Relaxed structures from a DFT study of the asymmetric 45.0° grain boundary (4 -4 1)/(-1 -14 10) (Σ99) in L12 Al3Sc

They can include metastable forms and reference structures, such as a clean host or a free molecule. Learned potentials proposed many of the starting structures, and made any amorphous part.

A form of the boundary (381 Al and 127 Sc atoms), relaxed in r2SCAN:
508
Lattice="16.8495 0 0.0025 -2.9734 17.0811 -0.01 1.8575 0.4589 31.0618" pbc="T T T"
Al 0 0 0
Sc 16.352 2.849 0.049
Al -1.977 11.384 0.005
Al 5.938 2.496 0.348
Al 4.948 8.2 0.316
Al 4.46 11.045 0.282
Al 3.975 13.887 0.316
Al 3.47 16.734 0.318
Al 5.443 5.345 0.374
Al 11.886 5.007 0.741
Al 10.925 10.695 0.735
Sc 10.403 13.54 0.704
Al 9.909 16.395 0.743
Sc 12.394 2.165 0.754
Sc 11.41 7.848 0.77
Al 0.972 7.504 1.011
Al 0.007 13.189 1.036
Al -0.496 16.04 1.002
Al 1.98 1.81 1.054
Al 1.477 4.66 1.065
Al 0.491 10.348 1.06
Sc 8.421 1.471 1.444
Al 6.954 10.004 1.38
Sc 6.46 12.853 1.368
Al 5.963 15.704 1.399
Al 7.922 4.32 1.472
Sc 7.438 7.156 1.458
Al 14.858 1.126 1.839
Al 14.37 3.973 1.817
Al 13.878 6.829 1.827
Al 13.392 9.662 1.829
Al 12.888 12.5 1.778
Al 12.368 15.357 1.763
Al 2.956 9.32 2.039
Sc 4.458 0.775 2.109
Sc 3.442 6.482 2.092
Sc 2.503 12.159 2.124
Al 2.007 14.999 2.066
Al 3.951 3.63 2.152
Al 10.922 0.441 2.518
Al 10.404 3.308 2.516
Al 9.451 8.951 2.541
Al 8.928 11.821 2.48
Al 8.429 14.678 2.499
Al 9.903 6.136 2.578
Sc 0.482 0.062 2.81
Sc -0.503 5.791 2.835
Al -1.982 14.3 2.754
Al -0.027 2.929 2.914
Al -1.014 8.634 2.883
Sc -1.479 11.473 2.907
Al 5.45 8.266 3.139
Al 4.98 11.128 3.077
Al 6.403 2.614 3.171
Al 5.911 5.419 3.24
Al 4.533 13.941 3.178
Al 3.994 16.838 3.189
Al 10.849 13.63 3.548
Al 12.93 2.254 3.633
Sc 12.391 5.107 3.565
Sc 11.407 10.791 3.606
Al 11.914 7.945 3.689
Sc 10.382 16.483 3.657
Al 1.448 7.642 3.839
Al 0.009 16.091 3.79
Al 2.442 1.886 3.891
Al 1.987 4.797 3.92
Al 0.976 10.446 3.935
Al 0.553 13.277 3.875
Sc 7.467 10.066 4.198
Al 6.967 12.971 4.247
Al 8.945 1.564 4.253
Sc 6.474 15.824 4.262
Sc 8.383 4.395 4.391
Al 7.903 7.236 4.355
Al 12.828 15.389 4.543
Al 13.364 12.565 4.639
Al 14.88 4.069 4.748
Al 15.403 1.188 4.831
Al 14.347 6.87 4.789
Sc 3.46 9.443 4.782
Al 13.891 9.736 4.765
Sc 2.618 15.058 4.843
Al 4.008 6.593 4.943
Al 4.939 0.774 4.979
Sc 4.35 3.652 5.085
Al 2.949 12.239 5.138
Al 10.919 3.398 5.285
Al 9.319 11.952 5.344
Al 10.345 6.327 5.443
Al 9.947 9.102 5.449
Al 11.401 0.517 5.492
Sc -1.487 14.326 5.5
Al 8.787 14.716 5.491
Al -2.075 17.08 5.64
Al 0.073 5.928 5.65
Al 5.418 11.245 5.734
Sc 0.578 3.147 5.776
Sc -0.539 8.691 5.788
Al -0.849 11.578 5.822
Al 6.872 2.464 5.887
Al 5.884 8.473 5.933
Al 6.348 5.465 6.12
Al 4.501 16.92 6.092
Al 5.241 13.995 6.238
Sc 11.28 13.669 6.326
Al 12.537 5.15 6.435
Al 2.038 7.787 6.427
Al 11.932 10.904 6.446
Al 0.565 16.094 6.443
Sc 13.355 2.368 6.513
Al 2.678 1.481 6.594
Al 10.861 16.608 6.705
Sc 12.477 8.104 6.804
Al 1.197 13.615 6.898
Sc 9.44 1.871 7.006
Al 7.806 10.419 6.99
Al 2.96 5.417 7.179
Al 13.217 15.479 7.246
Sc 8.302 7.575 7.255
Al 6.796 16.056 7.386
Al 3.546 10.412 7.488
Al 13.898 12.849 7.474
Al 4.943 1.968 7.637
Sc 14.976 5.126 7.669
Al 3.365 15.237 7.704
Al 9.815 4.861 7.935
Al 14.886 10.107 7.855
Al 5.408 6.966 7.991
Sc 16.694 1.345 8.056
Al 5.872 11.899 8.126
Al 8.497 13.25 8.093
Al 7.477 3.463 8.166
Al 0.495 6.588 8.225
Al 11.715 0.902 8.429
Al 10.266 9.637 8.415
Sc 0.808 11.281 8.392
Al 2.4 3.06 8.529
Sc -1.125 15.068 8.463
Al 10.784 14.776 8.828
Al 12.454 6.12 8.895
Al 3.33 12.798 8.905
Al 1.367 16.596 8.874
Sc 2.961 7.917 8.952
Al 12.647 11.019 9.044
Sc 6.99 0.708 9.126
Al 14.41 2.652 9.141
Sc 4.921 4.426 9.087
Al 14.834 7.631 9.101
Al 5.501 9.346 9.176
Al -0.005 3.953 9.507
Al 7.452 5.793 9.454
Sc 5.808 14.291 9.457
Al 9.36 2.155 9.745
Al -1.501 12.464 9.666
Al 13.418 16.186 9.686
Sc 7.892 10.741 9.77
Al 8.33 15.657 9.78
Al 1.941 0.484 9.883
Sc 9.922 7.101 9.942
Al 0.438 8.911 9.859
Sc 11.824 3.552 9.962
Al 10.333 12.164 9.951
Al 0.948 13.856 9.994
Al 2.438 5.386 10.114
Al 12.356 8.539 10.222
Al 2.909 10.36 10.292
Sc 10.818 17.169 10.342
Al 4.431 1.849 10.354
Sc 12.841 13.548 10.543
Al 3.367 15.31 10.511
Al 14.338 5.001 10.574
Al 4.934 6.777 10.664
Al 6.883 3.192 10.836
Al 5.385 11.77 10.805
Al 16.28 1.507 10.902
Al 7.41 8.166 10.939
Sc 14.806 9.949 10.869
Al 5.867 16.706 11.006
Sc -0.042 6.409 11.079
Al 9.381 4.59 11.207
Al 7.869 13.195 11.186
Al -1.545 14.934 11.221
Al 0.434 11.344 11.348
Al 11.337 1.057 11.416
Sc 1.936 2.886 11.412
Al 9.885 9.591 11.398
Al 10.336 14.588 11.632
Sc 0.92 16.346 11.645
Al 11.854 5.979 11.675
Al 2.414 7.827 11.694
Sc 2.899 12.778 11.843
Al 13.795 2.494 11.896
Al 4.421 4.264 11.903
Al 12.318 11.019 11.897
Al 6.389 0.67 12.086
Al 14.309 7.427 12.109
Sc 4.918 9.226 12.091
Al 5.375 14.193 12.315
Al 12.773 15.973 12.253
Al 16.301 3.901 12.427
Sc 6.906 5.658 12.362
Al 14.782 12.398 12.409
Sc 8.871 2.078 12.571
Al 7.384 10.631 12.558
Al 1.416 0.317 12.683
Al -0.065 8.836 12.673
Sc 7.86 15.606 12.748
Al 9.374 7.062 12.765
Al 0.432 13.797 12.913
Al 11.354 3.495 12.977
Al 1.926 5.303 12.952
Sc 9.847 12.044 12.951
Al 3.923 1.721 13.18
Sc 11.84 8.464 13.184
Al 2.414 10.252 13.171
Al 10.33 17.03 13.213
Al 12.313 13.445 13.444
Al 2.91 15.223 13.4
Sc 13.829 4.921 13.471
Al 4.417 6.703 13.453
Al 4.886 11.665 13.642
Sc 15.788 1.363 13.739
Al 6.392 3.116 13.664
Al 14.298 9.876 13.699
Al 6.892 8.107 13.871
Al 5.382 16.628 13.851
Al 16.301 6.325 13.968
Sc 14.803 14.843 14.004
Al 8.886 4.53 14.089
Al 7.366 13.076 14.068
Al 1.429 2.765 14.233
Sc -0.076 11.283 14.217
Al 10.848 0.973 14.31
Al 9.363 9.51 14.305
Al 11.351 5.941 14.542
Sc 1.921 7.738 14.508
Al 9.846 14.486 14.523
Al 0.435 16.262 14.477
Sc 3.915 4.157 14.733
Al 2.409 12.689 14.712
Al 13.316 2.394 14.787
Al 11.821 10.912 14.755
Sc 5.892 0.585 14.969
Al 13.817 7.349 15.011
Al 4.403 9.136 14.972
Al 12.319 15.896 15.037
Al 6.389 5.57 15.213
Sc 4.884 14.109 15.18
Al 15.798 3.806 15.273
Al 14.304 12.315 15.275
Al 8.373 2.003 15.424
Sc 6.87 10.551 15.417
Al -0.556 8.761 15.521
Al -2.042 17.302 15.521
Sc 8.864 6.989 15.637
Al 7.36 15.537 15.63
Al 1.43 5.225 15.78
Al 9.345 11.97 15.842
Al -0.065 13.734 15.781
Sc 10.849 3.431 15.875
Al 3.414 1.643 16.017
Al 1.916 10.191 16.043
Al 11.33 8.404 16.082
Sc 9.842 16.955 16.085
Al 13.324 4.851 16.343
Al 3.913 6.628 16.3
Sc 11.819 13.383 16.321
Al 2.418 15.146 16.267
Al 5.888 3.054 16.532
Sc 13.813 9.802 16.547
Al 4.382 11.599 16.512
Al 15.298 1.278 16.577
Al 6.371 8.03 16.75
Al 4.886 16.567 16.744
Sc 15.81 6.257 16.837
Al 14.304 14.775 16.822
Al 8.368 4.464 16.986
Al 6.847 13.01 16.965
Sc 0.93 2.697 17.05
Al -0.567 11.215 17.087
Al 10.352 0.912 17.204
Al 8.842 9.433 17.183
Sc -0.055 16.177 17.315
Al 10.848 5.875 17.412
Al 1.436 7.664 17.355
Al 9.341 14.424 17.391
Al 3.42 4.095 17.61
Al 11.316 10.837 17.601
Sc 1.904 12.619 17.584
Al 12.823 2.317 17.654
Al 5.404 0.51 17.841
Al 13.32 7.288 17.883
Sc 3.894 9.076 17.87
Al 11.811 15.819 17.875
Al 15.301 3.743 18.141
Sc 5.887 5.496 18.103
Al 13.808 12.237 18.102
Al 4.379 14.045 18.077
Sc 7.873 1.934 18.306
Al 6.36 10.478 18.29
Al 15.799 8.704 18.381
Al 14.318 17.223 18.371
Al 8.35 6.909 18.496
Sc 6.862 15.462 18.483
Al 0.951 5.142 18.646
Al -0.567 13.639 18.627
Al 10.358 3.347 18.739
Sc 8.828 11.882 18.692
Al 2.961 1.567 18.801
Al 1.424 10.113 18.945
Sc 10.816 8.314 18.963
Al 9.345 16.87 18.969
Sc 12.835 4.762 19.211
Al 3.416 6.521 19.158
Al 11.312 13.276 19.151
Al 1.938 15.046 19.158
Sc 14.814 1.194 19.409
Al 5.397 2.952 19.422
Al 13.32 9.713 19.36
Al 3.88 11.561 19.38
Sc 13.798 14.654 19.642
Al 4.397 16.483 19.638
Al 15.299 6.196 19.706
Al 5.849 7.949 19.657
Al 17.279 2.606 19.833
Al 6.353 12.95 19.848
Al 7.864 4.345 19.868
Al 9.866 0.834 20.048
Sc 15.775 11.131 19.976
Al 8.323 9.374 20.115
Al 10.349 5.77 20.249
Sc 0.928 7.591 20.185
Al 8.85 14.348 20.218
Al -0.547 16.033 20.152
Al 10.8 10.763 20.39
Al 12.367 2.23 20.543
Sc 2.892 3.992 20.512
Al 1.396 12.539 20.481
Sc 4.915 0.371 20.712
Al 11.302 15.691 20.7
Al 12.825 7.18 20.762
Al 3.377 9.001 20.832
Al 13.296 12.154 20.94
Al 14.786 3.684 21.06
Al 5.401 5.376 21.103
Sc 5.811 10.439 21.113
Sc 3.909 13.988 21.092
Al 15.296 8.629 21.196
Al 13.792 17.056 21.171
Al 7.403 1.883 21.274
Sc 7.841 6.799 21.285
Al 6.374 15.385 21.309
Al 2.315 1.354 21.368
Al 17.234 5.076 21.388
Al 15.739 13.587 21.548
Sc 9.926 3.249 21.598
Al 8.281 11.747 21.6
Al 10.232 8.194 21.878
Al 1.324 14.888 21.914
Sc 8.743 16.832 21.928
Al 3.087 6.521 22.01
Al 0.9 9.909 21.954
Sc 10.812 13.114 21.967
Al 12.404 4.742 22.15
Sc 12.773 9.623 22.103
Al 14.367 0.944 22.18
Al 4.95 2.764 22.226
Al 3.28 11.42 22.159
Al 13.333 14.48 22.525
Sc 16.858 2.472 22.591
Al 5.467 7.903 22.639
Al 4.018 16.638 22.625
Sc 14.925 6.259 22.662
Al 15.239 10.951 22.829
Al 9.861 5.64 22.928
Al 8.257 14.077 22.889
Al 7.237 4.29 22.961
Sc -0.96 16.195 22.998
Al 10.325 10.574 23.064
Al 5.918 12.679 23.119
Al 0.848 7.433 23.199
Al 12.369 2.303 23.351
Sc 0.757 12.414 23.385
Al 10.791 15.572 23.417
Al 1.836 4.691 23.58
Al 12.187 7.128 23.566
Al 8.938 1.484 23.669
Al 2.516 2.061 23.808
Sc 7.431 9.965 23.8
Al 12.774 12.123 23.875
Sc 6.294 15.669 24.049
Al 7.927 7.121 24.064
Al 14.536 3.925 24.156
Al 4.873 0.932 24.349
Sc 3.257 9.436 24.251
Sc 2.379 15.172 24.541
Al 13.056 16.059 24.46
Al 15.169 1.446 24.611
Al 3.801 6.636 24.608
Al 13.696 9.753 24.627
Al 3.196 12.39 24.619
Sc 4.454 3.871 24.728
Al 10.493 3.545 24.816
Al 9.385 12.075 24.934
Al 11.232 0.62 24.962
Al 9.849 9.067 25.121
Al 16.582 5.962 25.232
Al 8.862 15.076 25.167
Al 10.316 6.295 25.32
Sc 16.272 8.849 25.266
Sc 15.156 14.393 25.279
Al 17.809 0.46 25.415
Al 15.661 11.612 25.404
Al 6.947 2.824 25.564
Sc 17.22 3.214 25.554
Al 5.787 8.438 25.605
Al 5.388 11.213 25.612
Al 4.332 17.023 25.562
Al 6.414 5.588 25.71
Al 4.814 14.142 25.769
Al 12.784 5.301 25.916
Sc 11.383 13.888 25.969
Al 11.726 10.947 26.111
Al 10.794 16.766 26.075
Sc 13.116 2.482 26.211
Al 0.331 16.352 26.224
Al 1.842 7.804 26.289
Sc 12.273 8.096 26.273
Al 1.387 10.669 26.265
Al 0.853 13.471 26.306
Al 2.369 4.975 26.416
Al 2.906 2.15 26.511
Al 7.83 10.304 26.699
Sc 7.351 13.145 26.663
Sc 9.26 1.716 26.792
Al 8.766 4.569 26.807
Al 6.789 15.976 26.802
Sc 8.267 7.474 26.857
Al 14.757 7.094 27.119
Al 13.746 12.743 27.135
Al 15.181 4.263 27.179
Al 14.285 9.898 27.215
Al 13.291 15.654 27.163
Al 15.725 1.449 27.264
Sc 5.352 1.057 27.397
Sc 4.327 6.749 27.449
Al 3.82 9.595 27.365
Al 2.804 15.286 27.421
Al 4.885 3.91 27.506
Sc 3.342 12.433 27.489
Al 9.823 12.12 27.814
Al 11.74 0.702 27.865
Al 11.201 3.599 27.876
Al 10.284 9.274 27.915
Al 9.33 14.926 27.883
Al 10.753 6.412 27.977
Sc 17.213 6.066 28.147
Al 15.761 14.611 28.14
Al 16.747 8.906 28.171
Sc 16.237 11.749 28.219
Sc 15.252 17.478 28.244
Al 17.716 3.24 28.301
Al 6.283 8.589 28.514
Al 5.83 11.403 28.476
Al 5.33 14.232 28.538
Al 4.811 17.099 28.537
Al 7.305 2.862 28.555
Al 6.806 5.719 28.574
Sc 13.231 5.381 28.93
Al 11.782 13.91 28.902
Sc 11.276 16.765 28.945
Al 13.727 2.541 28.988
Al 12.778 8.22 29.015
Sc 12.292 11.058 28.963
Al 2.342 7.878 29.225
Al 1.856 10.711 29.228
Al 1.364 13.567 29.237
Al 0.875 16.414 29.215
Al 3.366 2.182 29.292
Al 2.846 5.04 29.276
Sc 8.295 10.384 29.596
Al 7.812 13.22 29.582
Sc 7.312 16.069 29.611
Al 9.771 1.835 29.655
Sc 9.274 4.687 29.686
Al 8.78 7.536 29.674
Al 15.727 4.351 30.018
Al 15.243 7.192 29.995
Al 14.761 10.036 30.043
Al 14.257 12.88 29.989
Al 13.753 15.73 30
Al 16.229 1.5 30.053
Al 5.824 1.145 30.311
Al 4.809 6.845 30.32
Sc 4.323 9.692 30.284
Al 3.847 12.533 30.313
Sc 3.339 15.375 30.301
Sc 5.331 4 30.351
Al 12.263 0.806 30.737
Al 11.759 3.653 30.739
Al 10.786 9.34 30.738
Al 10.291 12.195 30.68
Al 9.796 15.044 30.706
Al 11.273 6.495 30.773
Al 17.711 6.156 31.05
Sc -0.618 14.691 31.005
Sc 0.371 8.999 31.052
